Relaxed structures from a DFT study of a free-standing (110) film of 10 cation layers cut from rock salt (Fm-3m) MgO; 2×2 cell, with 3 H2O taken up on each face per 50 Å² cell

They can include metastable forms, forms that only their symmetry keeps from distorting, and reference structures, such as a clean host or a free molecule. Many lattices were held, and may come from another functional. Learned potentials proposed many of the starting structures, and made any amorphous part.

A film (12 H, 40 Mg and 46 O atoms), relaxed in r2SCAN+rVV10:
98
Lattice="5.9211 0 0 0 8.3737 0 0 0 31.9" pbc="T T F"
H 2.795 1.891 7.021
H 5.879 2.044 7.041
H 0.086 5.65 7.289
O 5.832 1.714 7.938
O 2.811 2.33 7.869
O 0.114 6.389 7.9
H 1.098 0.007 8.449
H 4.803 0.181 8.497
H 1.997 4.016 8.499
Mg 4.359 2.364 9.095
Mg 1.411 2.07 9.229
O 1.544 4.235 9.335
Mg 4.586 6.187 9.296
O 4.44 8.228 9.337
O 4.444 4.271 9.433
Mg 1.413 6.266 9.377
O 1.452 8.316 9.351
Mg 2.981 0.028 10.719
O 0 2.095 10.741
O 2.948 2.087 10.719
O 2.958 6.319 10.708
Mg 5.895 0.026 10.794
Mg 3.009 4.202 10.775
Mg 5.895 4.166 10.762
O 0.025 6.284 10.82
O 1.486 0.011 12.22
O 4.436 0.007 12.229
Mg 1.487 2.104 12.217
Mg 4.436 2.103 12.208
O 1.488 4.196 12.224
Mg 4.445 6.284 12.246
O 4.441 4.194 12.283
Mg 1.488 6.29 12.255
Mg 0.003 0.012 13.719
Mg 2.961 0.014 13.708
O 0.003 2.098 13.71
O 2.961 2.098 13.71
Mg 0.002 4.191 13.722
Mg 2.964 4.188 13.725
O 0.004 6.292 13.727
O 2.963 6.291 13.712
O 1.484 0.009 15.192
O 4.442 0.009 15.195
Mg 1.482 2.1 15.193
Mg 4.443 2.102 15.192
O 1.483 4.193 15.199
O 4.442 4.194 15.208
Mg 1.481 6.288 15.199
Mg 4.445 6.286 15.199
Mg 0.002 0.009 16.675
Mg 2.962 0.01 16.671
O 0.001 2.101 16.679
O 2.962 2.101 16.678
Mg 0.001 4.193 16.686
Mg 2.963 4.192 16.685
O 0.001 6.288 16.671
O 2.962 6.288 16.677
O 1.482 0.011 18.147
Mg 1.481 6.284 18.149
O 4.44 0.012 18.162
Mg 1.482 2.104 18.159
Mg 4.44 2.108 18.158
O 1.483 4.191 18.167
O 4.441 4.191 18.166
Mg 4.442 6.282 18.157
Mg 2.959 0.011 19.617
Mg 5.918 0.003 19.631
O 5.916 2.099 19.645
O 0 6.288 19.593
O 2.968 6.29 19.648
O 2.963 2.104 19.655
Mg 2.967 4.197 19.664
Mg 5.918 4.197 19.666
O 1.488 0.031 21.061
Mg 1.444 2.139 21.113
Mg 4.454 2.103 21.116
O 4.45 4.182 21.14
Mg 1.45 6.27 21.073
Mg 4.483 6.281 21.135
O 4.421 0.01 21.159
O 1.495 4.188 21.151
O 0.014 6.371 22.443
O 5.882 1.938 22.539
O 2.929 2.038 22.519
O 2.946 6.317 22.53
Mg 2.906 8.352 22.483
Mg 0.158 8.283 22.599
Mg 3.099 4.158 22.679
Mg 0.118 4.469 22.772
H 2.433 6.158 23.341
H 2.61 2.046 23.433
H 5.569 2.332 23.374
O 1.635 0.095 23.982
O 4.599 3.846 23.963
O 1.663 4.357 23.996
H 1.611 7.839 24.703
H 4.572 4.227 24.839
H 1.639 3.995 24.879

A film (12 H, 40 Mg and 46 O atoms), relaxed in r2SCAN+rVV10:
98
Lattice="5.9211 0 0 0 8.3737 0 0 0 31.9" pbc="T T F"
H 2.798 1.886 7.007
H 5.788 2.129 7.043
H 2.829 5.732 7.183
O 5.761 1.746 7.919
O 2.776 2.253 7.888
O 2.803 6.365 7.901
H 4.79 0.231 8.509
H 2.005 4.058 8.543
H 1.829 8.32 8.451
Mg 4.321 2.368 9.111
Mg 1.338 2.058 9.205
Mg 4.28 6.181 9.286
O 4.478 8.211 9.345
O 1.492 4.216 9.353
O 4.425 4.27 9.441
Mg 1.533 6.251 9.401
O 1.509 8.31 9.365
O 2.944 2.088 10.734
O 5.91 2.082 10.745
O 0.017 6.283 10.725
Mg 2.995 0.039 10.771
Mg 5.906 0.003 10.768
Mg 2.989 4.169 10.812
Mg 5.877 4.181 10.75
O 2.95 6.304 10.823
O 1.476 0.005 12.23
O 4.444 0 12.24
Mg 1.473 2.097 12.222
Mg 4.442 2.097 12.22
O 1.472 4.19 12.237
O 4.44 4.188 12.293
Mg 1.48 6.285 12.268
Mg 4.441 6.277 12.254
Mg 0 0.009 13.727
Mg 2.958 0.006 13.727
O 2.957 2.091 13.719
O 5.92 2.092 13.723
Mg 2.958 4.184 13.738
Mg 5.918 4.182 13.729
O 0 6.287 13.723
O 2.958 6.285 13.737
O 1.478 0.003 15.208
O 4.44 0.003 15.209
Mg 1.478 2.093 15.204
Mg 4.439 2.094 15.204
O 1.477 4.188 15.21
O 4.439 4.188 15.216
Mg 1.48 6.285 15.212
Mg 4.438 6.283 15.209
Mg 2.959 0.003 16.696
Mg 5.919 0.005 16.695
O 2.958 2.094 16.691
O 5.92 2.095 16.691
Mg 2.96 4.188 16.691
Mg 5.918 4.186 16.688
O 2.958 6.283 16.684
O 5.92 6.283 16.69
O 1.477 0.006 18.176
O 4.441 0.006 18.181
Mg 1.477 2.089 18.172
Mg 4.44 2.092 18.173
O 1.477 4.185 18.176
O 4.44 4.186 18.163
Mg 1.479 6.289 18.171
Mg 4.439 6.287 18.162
Mg 2.956 4.194 19.646
Mg 5.917 4.187 19.633
O 2.958 6.284 19.607
Mg 0.003 0.001 19.678
Mg 2.955 0.002 19.68
O 0 2.093 19.669
O 2.953 2.099 19.66
O 0.005 6.282 19.663
Mg 1.491 2.095 21.131
Mg 4.402 2.061 21.129
O 4.447 4.168 21.077
Mg 1.521 6.292 21.149
Mg 4.408 6.303 21.088
O 1.487 0.017 21.155
O 4.453 0.012 21.166
O 1.459 4.189 21.174
O 5.888 2.163 22.535
Mg 5.865 4.222 22.499
O 2.972 6.202 22.459
O 5.905 6.258 22.546
O 2.919 2.262 22.554
Mg 3.116 4.29 22.614
Mg 0.137 0.043 22.694
Mg 3.076 8.104 22.788
H 2.607 1.868 23.39
H 5.569 2.154 23.448
H 5.393 6.416 23.358
O 1.636 0.356 23.98
O 4.594 4.107 23.998
O 4.621 8.219 24.012
H 4.567 4.739 24.717
H 4.598 0.211 24.893
H 1.609 8.348 24.857

A film (12 H, 40 Mg and 46 O atoms), relaxed in r2SCAN+rVV10:
98
Lattice="5.9211 0 0 0 8.3737 0 0 0 31.9" pbc="T T F"
H 2.914 6.349 7.036
H 5.751 6.493 7.016
H 3.051 2.738 7.284
O 3.074 1.999 7.895
O 5.767 6.055 7.865
O 2.868 6.675 7.934
H 4.056 0.007 8.446
H 4.95 4.373 8.495
H 1.84 8.204 8.494
Mg 1.395 6.022 9.091
Mg 4.368 6.317 9.226
O 4.41 0.071 9.348
O 1.476 0.159 9.334
Mg 1.624 2.2 9.291
O 4.501 4.152 9.332
Mg 4.371 2.122 9.375
O 1.48 4.115 9.428
O 5.916 2.068 10.706
O 2.957 6.291 10.737
O 5.906 6.299 10.715
Mg 0.018 8.359 10.716
O 2.983 2.102 10.817
Mg 0.045 4.184 10.771
Mg 2.931 4.221 10.758
Mg 2.932 8.361 10.792
O 1.473 0.005 12.227
O 4.443 0.001 12.219
Mg 1.482 2.1 12.244
O 4.446 4.189 12.22
Mg 1.472 6.282 12.204
Mg 4.444 6.282 12.213
Mg 4.445 2.094 12.253
O 1.478 4.191 12.278
O 2.962 2.091 13.727
O 5.92 2.093 13.71
Mg 0 4.196 13.72
Mg 2.96 4.193 13.716
O 2.961 6.287 13.707
O 5.919 6.286 13.704
Mg 2.961 8.372 13.719
Mg 5.919 8.371 13.708
O 1.478 0.002 15.194
O 4.44 0.003 15.194
Mg 1.48 2.095 15.199
Mg 4.439 2.094 15.2
O 1.479 4.189 15.201
O 4.44 4.189 15.194
Mg 1.479 6.283 15.186
Mg 4.44 6.285 15.189
Mg 2.959 0.003 16.681
Mg 5.92 0.001 16.68
O 2.96 2.095 16.681
O 5.919 2.095 16.679
Mg 0 4.19 16.676
Mg 2.958 4.189 16.673
O 2.96 6.284 16.675
O 5.919 6.284 16.664
O 1.479 4.186 18.149
Mg 1.478 6.287 18.144
O 1.48 0.006 18.164
O 4.438 0.006 18.161
Mg 1.479 2.092 18.16
Mg 4.437 2.09 18.16
O 4.438 4.186 18.161
Mg 4.44 6.289 18.153
O 5.912 2.097 19.648
Mg 2.956 4.188 19.617
Mg 5.916 4.193 19.633
O 2.965 6.283 19.65
O 5.918 6.283 19.588
Mg 2.963 0.003 19.661
Mg 5.915 0 19.662
O 2.961 2.095 19.651
O 1.49 0.015 21.145
O 4.446 0.009 21.139
Mg 1.442 2.066 21.114
Mg 4.449 2.087 21.122
O 1.486 4.174 21.065
Mg 1.446 6.305 21.07
Mg 4.482 6.283 21.13
O 4.421 4.188 21.156
O 0.013 6.222 22.438
O 2.933 2.163 22.51
Mg 2.912 4.187 22.482
O 2.93 6.256 22.54
O 5.873 2.289 22.554
Mg 0.16 4.315 22.61
Mg 3.084 8.359 22.672
Mg 0.107 8.123 22.758
H 5.579 1.861 23.378
H 2.567 1.957 23.385
H 2.432 6.211 23.372
O 1.618 0.193 23.961
O 4.571 0.316 23.952
O 1.65 4.303 23.984
H 1.632 3.706 24.73
H 4.573 8.344 24.843
H 1.635 8.322 24.884
